Relaxed structures: I4/mmm TiAl3(101) on Fd-3m ZnAl2S4(111)

5 cells of TiAl3(101) on 2 of ZnAl2S4(111), with [1-3-1] along [1-10]; the film is strained by +1.2% and −4.5% in the plane and +1.2% along its normal. The learned potential PET-MAD placed the film on the substrate, for up to three pairs of terminations. DFT then relaxed up to 6 Å on each side of the interface, with the rest of the substrate held and the rest of the film rigid, and the same atoms of each slab alone.

The interface (92 Al, 64 S, 20 Ti and 16 Zn atoms), relaxed in r2SCAN+rVV10:
192
Lattice="-3.5291 6.1126 0 -10.5874 -6.1126 0 0 0 50.4" pbc="T T F"
Al -7.093 4.054 7.208
S -12.106 -2.916 7.93
Zn -3.343 2.145 7.853
S -8.985 -2.914 7.975
S -10.545 -0.215 7.978
S -3.549 -0.081 8.089
Zn -10.836 1.893 8.072
S -8.785 3.069 8.097
S -5.378 3.071 8.089
S -7.033 0.005 8.198
S -3.549 6.099 8.152
Al -10.546 -4.05 9.331
Al -12.31 -0.998 9.331
Al -8.848 -1.034 9.372
Al -5.424 -0.991 9.563
Al -7.098 1.902 9.562
Al -5.151 5.176 9.554
S -10.593 -2.041 10.732
S -7.049 4.075 10.697
S -8.965 -5.177 10.844
S -7.094 -1.911 10.898
S -8.733 0.922 10.901
S -5.387 0.963 10.905
S -1.633 0.988 10.87
S -3.49 4.203 10.871
Zn -7.117 -4.108 11.659
Zn -3.49 2.06 11.674
Al -7.058 0 12.351
Al 0 0 12.351
Zn -10.587 -2.038 13.071
Zn -3.529 -2.037 13.071
S -10.587 -4.225 13.844
S -12.482 -0.944 13.844
S -8.693 -0.944 13.844
S -5.423 -0.944 13.844
S -1.635 -0.944 13.844
S -7.058 1.888 13.844
S -7.058 -4.075 13.95
S -3.529 2.037 13.95
Al -8.823 -5.094 15.232
Al -7.058 -2.038 15.232
Al -8.823 1.019 15.232
Al -5.294 1.019 15.232
Al -1.765 1.019 15.232
Al -3.529 4.075 15.232
S -7.058 0 16.514
S 0 0 16.514
S -8.693 -3.131 16.62
S -5.423 -3.131 16.62
S -10.587 0.15 16.62
S -3.529 0.15 16.62
S -5.164 2.981 16.62
S -1.894 2.981 16.62
Zn -10.587 -2.038 17.393
Zn -3.529 -2.037 17.393
Al -7.058 -4.075 18.114
Al -3.529 2.037 18.114
Zn -7.058 0 18.834
Zn 0 0 18.834
S -8.693 -5.019 19.607
S -7.058 -2.188 19.607
S -8.953 1.094 19.607
S -5.164 1.094 19.607
S -1.894 1.094 19.607
S -3.529 3.925 19.607
S -10.587 -2.038 19.713
S -3.529 -2.037 19.713
Al -8.823 -3.056 20.995
Al -5.294 -3.056 20.995
Al -10.587 0 20.995
Al -3.529 0 20.995
Al -5.294 3.056 20.995
Al -1.765 3.056 20.995
S -7.058 -4.075 22.277
S -3.529 2.037 22.277
S -10.587 -3.925 22.383
S -12.222 -1.094 22.383
S -8.953 -1.094 22.383
S -5.164 -1.094 22.383
S -1.894 -1.094 22.383
S -7.058 2.187 22.383
Zn -7.058 0 23.156
Zn 0 0 23.156
Al -10.587 -2.038 23.877
Al -3.529 -2.037 23.877
Zn -10.59 2.012 24.582
Zn -3.525 2.072 24.603
S -5.188 -2.95 25.311
S -5.446 3.159 25.345
S -12.162 -3.029 25.41
S -8.947 -3.018 25.387
S -10.621 -0.176 25.4
S -3.48 -0.105 25.383
S -14.076 -0.01 25.536
S -7.05 0.038 25.459
Al -8.838 -1.027 26.669
Al -5.245 -0.96 26.662
Al -7.112 2.098 26.689
Al -10.536 -4.133 26.831
Al -12.369 -1.126 26.841
Al -5.246 5.053 26.824
S -3.522 3.9 27.929
S -7.04 -1.868 27.973
S -8.821 1.036 28.002
S -3.6 -1.973 28.053
S -10.538 -2.134 28.195
S -5.458 1.118 28.178
S -12.378 0.832 28.294
S -1.522 0.776 28.359
Zn -7.43 -3.731 29.231
Al -7.224 0.032 29.346
Zn -3.372 1.309 29.553
Al -4.482 -0.964 30.079
Al -10.265 -5.317 30.176
Al -3.656 3.735 30.195
Al -9.445 -1.627 30.314
Al -8.566 2.186 30.324
Ti -6.735 -1.978 31.05
Ti -5.872 1.633 30.955
Ti -11.7 -3.145 31.082
Ti -1.895 -0.584 31.09
Ti -10.914 0.554 31.107
Al -9.035 -3.587 31.918
Al -8.288 0.143 31.937
Al -13.178 -1.001 32.013
Al -3.33 1.443 32.082
Al -7.491 3.777 32.094
Al -10.57 -1.427 32.839
Al -5.6 -0.236 32.837
Al -4.906 3.502 32.802
Al -0.707 1.045 32.869
Al -9.856 2.241 32.88
Al -7.88 -1.796 33.696
Al -7.156 1.838 33.744
Al -2.227 3.151 33.749
Al -2.93 -0.538 33.752
Al -12.096 0.694 33.766
Ti -10.146 -3.362 34.599
Ti -5.194 -2.158 34.622
Ti -9.438 0.295 34.602
Ti -4.504 1.537 34.599
Ti -3.795 5.206 34.599
Al -7.458 -3.727 35.512
Al -11.7 -1.284 35.512
Al -6.756 -0.086 35.496
Al -1.819 1.167 35.506
Al -6.049 3.6 35.489
Al -9.724 -5.312 36.38
Al -9.018 -1.644 36.38
Al -4.078 -0.422 36.38
Al -8.313 2.023 36.38
Al -3.372 3.246 36.38
Al -11.284 -3.217 37.267
Al -6.343 -1.994 37.267
Al -1.402 -0.772 37.267
Al -10.578 0.451 37.267
Al -5.637 1.673 37.267
Ti -8.61 -3.58 38.143
Ti -12.845 -1.135 38.143
Ti -7.904 0.088 38.143
Ti -2.963 1.31 38.143
Ti -7.198 3.755 38.143
Al -10.869 -5.172 39.015
Al -10.163 -1.505 39.015
Al -5.223 -0.282 39.015
Al -9.458 2.163 39.015
Al -4.517 3.385 39.015
Al -7.477 -1.854 39.887
Al -2.536 -0.632 39.887
Al -11.712 0.591 39.887
Al -6.771 1.813 39.887
Al -1.83 3.036 39.887
Al -9.732 -3.434 40.759
Al -4.791 -2.212 40.759
Al -9.026 0.233 40.759
Al -4.085 1.456 40.759
Al -3.38 5.123 40.759
Ti -7.059 -3.79 41.656
Ti -11.294 -1.345 41.656
Ti -6.353 -0.123 41.656
Ti -1.412 1.1 41.656
Ti -5.647 3.545 41.656
Al -8.537 -1.75 42.535
Al -3.596 -0.527 42.535
Al -12.772 0.695 42.535
Al -7.831 1.918 42.535
Al -2.89 3.14 42.535
Al -10.585 -3.321 43.284
Al -5.644 -2.098 43.284
Al -9.879 0.347 43.284
Al -4.938 1.569 43.284
Al -4.232 5.237 43.284

The strained slab of I4/mmm TiAl3(101) alone (60 Al and 20 Ti atoms), relaxed in r2SCAN+rVV10:
80
Lattice="-3.5291 6.1126 0 -10.5874 -6.1126 0 0 0 26.88" pbc="T T F"
Al -10.114 -5.231 6.886
Al -9.408 -1.564 6.886
Al -4.468 -0.341 6.886
Al -8.703 2.104 6.886
Al -3.762 3.326 6.886
Ti -11.616 -3.108 7.67
Ti -6.675 -1.886 7.67
Ti -1.734 -0.663 7.67
Ti -10.91 0.559 7.67
Ti -5.969 1.782 7.67
Al -8.971 -3.504 8.593
Al -4.031 -2.282 8.593
Al -13.206 -1.059 8.593
Al -8.265 0.163 8.593
Al -3.325 1.386 8.593
Al -10.52 -1.397 9.475
Al -5.579 -0.174 9.475
Al -0.638 1.048 9.475
Al -9.814 2.271 9.475
Al -4.873 3.493 9.475
Al -7.842 -1.756 10.375
Al -2.901 -0.534 10.375
Al -12.077 0.689 10.375
Al -7.136 1.911 10.375
Al -2.196 3.134 10.375
Ti -10.111 -3.34 11.267
Ti -5.17 -2.118 11.267
Ti -9.405 0.327 11.267
Ti -4.464 1.55 11.267
Ti -3.759 5.217 11.267
Al -7.435 -3.711 12.151
Al -11.67 -1.266 12.151
Al -6.729 -0.044 12.151
Al -1.788 1.179 12.151
Al -6.023 3.624 12.151
Al -9.692 -5.291 13.035
Al -8.986 -1.624 13.035
Al -4.046 -0.401 13.035
Al -8.281 2.044 13.035
Al -3.34 3.266 13.035
Al -11.252 -3.196 13.923
Al -6.311 -1.974 13.923
Al -1.37 -0.751 13.923
Al -10.546 0.471 13.923
Al -5.605 1.694 13.923
Ti -8.578 -3.559 14.799
Ti -12.813 -1.114 14.799
Ti -7.872 0.108 14.799
Ti -2.932 1.331 14.799
Ti -7.166 3.776 14.799
Al -10.837 -5.152 15.671
Al -10.132 -1.484 15.671
Al -5.191 -0.262 15.671
Al -9.426 2.183 15.671
Al -4.485 3.406 15.671
Al -7.445 -1.834 16.542
Al -2.504 -0.611 16.542
Al -11.68 0.611 16.542
Al -6.739 1.834 16.542
Al -1.798 3.056 16.542
Al -9.7 -3.414 17.414
Al -4.759 -2.191 17.414
Al -8.994 0.254 17.414
Al -4.053 1.476 17.414
Al -3.348 5.144 17.414
Ti -7.027 -3.77 18.311
Ti -11.262 -1.325 18.311
Ti -6.321 -0.102 18.311
Ti -1.38 1.12 18.311
Ti -5.615 3.565 18.311
Al -8.505 -1.729 19.191
Al -3.564 -0.507 19.191
Al -12.74 0.716 19.191
Al -7.799 1.938 19.191
Al -2.858 3.161 19.191
Al -10.553 -3.3 19.94
Al -5.612 -2.078 19.94
Al -9.847 0.367 19.94
Al -4.906 1.59 19.94
Al -4.2 5.258 19.94

The interface (92 Al, 64 S, 20 Ti and 16 Zn atoms), relaxed in r2SCAN+rVV10:
192
Lattice="-3.5291 6.1126 0 -10.5874 -6.1126 0 0 0 50.4" pbc="T T F"
Al -7.093 4.054 7.035
Zn -3.343 2.145 7.681
S -12.106 -2.916 7.758
S -8.985 -2.914 7.803
S -10.545 -0.215 7.806
S -3.549 -0.081 7.917
Zn -10.836 1.893 7.9
S -8.785 3.069 7.925
S -5.378 3.071 7.916
S -7.033 0.005 8.026
S -3.549 6.099 7.98
Al -10.546 -4.05 9.159
Al -12.31 -0.998 9.159
Al -8.848 -1.034 9.2
Al -5.424 -0.991 9.391
Al -7.098 1.902 9.389
Al -5.151 5.176 9.382
S -7.049 4.075 10.525
S -10.593 -2.041 10.56
S -8.965 -5.177 10.671
S -7.094 -1.911 10.726
S -8.733 0.922 10.729
S -5.387 0.963 10.733
S -1.633 0.988 10.698
S -3.49 4.203 10.699
Zn -7.117 -4.108 11.487
Zn -3.49 2.06 11.502
Al -7.058 0 12.179
Al 0 0 12.179
Zn -10.587 -2.038 12.899
Zn -3.529 -2.037 12.899
S -10.587 -4.225 13.672
S -12.482 -0.944 13.672
S -8.693 -0.944 13.672
S -5.423 -0.944 13.672
S -1.635 -0.944 13.672
S -7.058 1.888 13.672
S -7.058 -4.075 13.778
S -3.529 2.037 13.778
Al -8.823 -5.094 15.06
Al -7.058 -2.038 15.06
Al -8.823 1.019 15.06
Al -5.294 1.019 15.06
Al -1.765 1.019 15.06
Al -3.529 4.075 15.06
S -7.058 0 16.342
S 0 0 16.342
S -8.693 -3.131 16.448
S -5.423 -3.131 16.448
S -10.587 0.15 16.448
S -3.529 0.15 16.448
S -5.164 2.981 16.448
S -1.894 2.981 16.448
Zn -10.587 -2.038 17.221
Zn -3.529 -2.037 17.221
Al -7.058 -4.075 17.942
Al -3.529 2.037 17.942
Zn -7.058 0 18.662
Zn 0 0 18.662
S -8.693 -5.019 19.435
S -7.058 -2.188 19.435
S -8.953 1.094 19.435
S -5.164 1.094 19.435
S -1.894 1.094 19.435
S -3.529 3.925 19.435
S -10.587 -2.038 19.541
S -3.529 -2.037 19.541
Al -8.823 -3.056 20.823
Al -5.294 -3.056 20.823
Al -10.587 0 20.823
Al -3.529 0 20.823
Al -5.294 3.056 20.823
Al -1.765 3.056 20.823
S -7.058 -4.075 22.105
S -3.529 2.037 22.105
S -10.587 -3.925 22.211
S -12.222 -1.094 22.211
S -8.953 -1.094 22.211
S -5.164 -1.094 22.211
S -1.894 -1.094 22.211
S -7.058 2.187 22.211
Zn -7.058 0 22.984
Zn 0 0 22.984
Al -10.587 -2.038 23.705
Al -3.529 -2.037 23.705
Zn -10.576 2.011 24.413
Zn -3.541 2.056 24.437
S -12.177 -3.024 25.213
S -8.962 -3.037 25.164
S -5.178 -2.961 25.174
S -10.601 -0.166 25.22
S -3.493 -0.117 25.22
S -5.458 3.138 25.211
S -7.113 0.015 25.305
S -3.509 6.053 25.318
Al -8.849 -1.1 26.499
Al -5.299 -0.981 26.506
Al -10.557 -4.149 26.607
Al -12.376 -1.112 26.634
Al -7.096 2.054 26.578
Al -5.218 5.082 26.666
S -3.515 3.833 27.793
S -10.523 -2.026 27.919
S -7.132 -1.999 27.856
S -3.568 -1.96 27.86
S -12.425 0.887 27.948
S -5.502 0.89 27.985
S -8.778 1.151 27.995
S -1.458 0.859 28.131
Al -7.258 -0.159 29.251
Zn -3.48 1.177 29.299
Zn -7.886 -3.701 29.408
Al -10.222 -5.538 29.895
Al -4.029 -1.249 30.019
Al -3.476 3.594 30.052
Al -9.816 -1.826 30.197
Al -8.735 1.929 30.278
Al -11.747 -3.392 31.197
Al -6.639 -2.115 31.246
Al -10.923 0.354 31.209
Al -5.976 1.597 31.18
Al -1.749 -0.911 31.304
Ti -8.988 -3.743 31.907
Ti -8.237 -0.106 31.9
Ti -3.362 1.175 31.915
Ti -13.167 -1.175 32.046
Ti -7.563 3.54 32.153
Al -10.549 -1.677 32.907
Al -5.547 -0.406 32.898
Al -0.673 0.826 32.923
Al -9.805 1.994 32.946
Al -4.882 3.23 32.955
Al -7.872 -2.013 33.76
Al -2.917 -0.754 33.803
Al -12.079 0.489 33.791
Al -7.155 1.607 33.819
Al -2.231 2.899 33.779
Al -10.121 -3.574 34.691
Al -5.169 -2.356 34.694
Al -9.409 0.073 34.691
Al -4.468 1.308 34.69
Al -3.762 4.997 34.687
Ti -7.438 -3.939 35.573
Ti -11.679 -1.492 35.554
Ti -6.737 -0.299 35.578
Ti -1.794 0.954 35.573
Ti -6.034 3.388 35.569
Al -9.704 -5.54 36.456
Al -8.998 -1.873 36.456
Al -4.058 -0.65 36.456
Al -8.293 1.795 36.456
Al -3.352 3.017 36.456
Al -11.262 -3.44 37.341
Al -6.322 -2.218 37.341
Al -10.556 0.227 37.341
Al -5.616 1.45 37.341
Al -4.91 5.117 37.341
Al -8.587 -3.79 38.228
Al -12.822 -1.345 38.228
Al -7.881 -0.123 38.228
Al -2.94 1.1 38.228
Al -7.175 3.545 38.228
Ti -10.847 -5.383 39.088
Ti -10.141 -1.716 39.088
Ti -5.2 -0.493 39.088
Ti -9.435 1.952 39.088
Ti -4.494 3.174 39.088
Al -7.465 -2.086 39.978
Al -2.525 -0.863 39.978
Al -11.7 0.359 39.978
Al -6.759 1.582 39.978
Al -1.819 2.804 39.978
Al -9.732 -3.657 40.85
Al -4.791 -2.435 40.85
Al -9.026 0.01 40.85
Al -4.085 1.233 40.85
Al -3.38 4.9 40.85
Al -7.06 -4.004 41.763
Al -11.295 -1.559 41.763
Al -6.354 -0.336 41.763
Al -1.414 0.886 41.763
Al -5.649 3.331 41.763
Ti -8.61 -1.942 42.63
Ti -3.669 -0.719 42.63
Ti -12.845 0.504 42.63
Ti -7.904 1.726 42.63
Ti -2.963 2.949 42.63
Al -10.801 -3.5 43.445
Al -5.861 -2.277 43.445
Al -10.095 0.168 43.445
Al -5.155 1.39 43.445
Al -4.449 5.058 43.445

The strained slab of I4/mmm TiAl3(101) alone (60 Al and 20 Ti atoms), relaxed in r2SCAN+rVV10:
80
Lattice="-3.5291 6.1126 0 -10.5874 -6.1126 0 0 0 26.88" pbc="T T F"
Al -10.438 -5.426 6.893
Al -9.732 -1.758 6.893
Al -4.791 -0.535 6.893
Al -9.026 1.91 6.893
Al -4.085 3.132 6.893
Al -11.752 -3.335 7.625
Al -6.811 -2.112 7.625
Al -1.871 -0.89 7.625
Al -11.046 0.333 7.625
Al -6.106 1.555 7.625
Ti -8.991 -3.731 8.51
Ti -13.226 -1.286 8.51
Ti -8.285 -0.063 8.51
Ti -3.344 1.159 8.51
Ti -7.579 3.604 8.51
Al -10.558 -1.648 9.436
Al -5.617 -0.425 9.436
Al -0.676 0.797 9.436
Al -9.852 2.02 9.436
Al -4.911 3.242 9.436
Al -7.88 -2.001 10.29
Al -2.939 -0.778 10.29
Al -12.115 0.444 10.29
Al -7.174 1.667 10.29
Al -2.233 2.889 10.29
Al -10.122 -3.582 11.182
Al -5.181 -2.359 11.182
Al -9.416 0.086 11.182
Al -4.476 1.309 11.182
Al -3.77 4.976 11.182
Ti -7.45 -3.947 12.063
Ti -11.685 -1.502 12.063
Ti -6.744 -0.28 12.063
Ti -1.804 0.943 12.063
Ti -6.039 3.388 12.063
Al -9.715 -5.544 12.949
Al -9.009 -1.876 12.949
Al -4.069 -0.654 12.949
Al -8.303 1.791 12.949
Al -3.363 3.014 12.949
Al -11.273 -3.444 13.834
Al -6.332 -2.221 13.834
Al -10.567 0.224 13.834
Al -5.627 1.446 13.834
Al -4.921 5.114 13.834
Al -8.598 -3.794 14.722
Al -12.833 -1.349 14.722
Al -7.892 -0.126 14.722
Al -2.951 1.096 14.722
Al -7.186 3.542 14.722
Ti -10.857 -5.386 15.581
Ti -10.152 -1.719 15.581
Ti -5.211 -0.496 15.581
Ti -9.446 1.949 15.581
Ti -4.505 3.171 15.581
Al -7.476 -2.089 16.471
Al -2.535 -0.867 16.471
Al -11.711 0.356 16.471
Al -6.77 1.578 16.471
Al -1.83 2.801 16.471
Al -9.743 -3.66 17.343
Al -4.802 -2.438 17.343
Al -9.037 0.007 17.343
Al -4.096 1.23 17.343
Al -3.39 4.897 17.343
Al -7.071 -4.007 18.256
Al -11.306 -1.562 18.256
Al -6.365 -0.339 18.256
Al -1.425 0.883 18.256
Al -5.66 3.328 18.256
Ti -8.621 -1.945 19.124
Ti -3.68 -0.722 19.124
Ti -12.856 0.5 19.124
Ti -7.915 1.723 19.124
Ti -2.974 2.945 19.124
Al -10.812 -3.503 19.938
Al -5.872 -2.28 19.938
Al -10.107 0.165 19.938
Al -5.166 1.387 19.938
Al -4.46 5.055 19.938
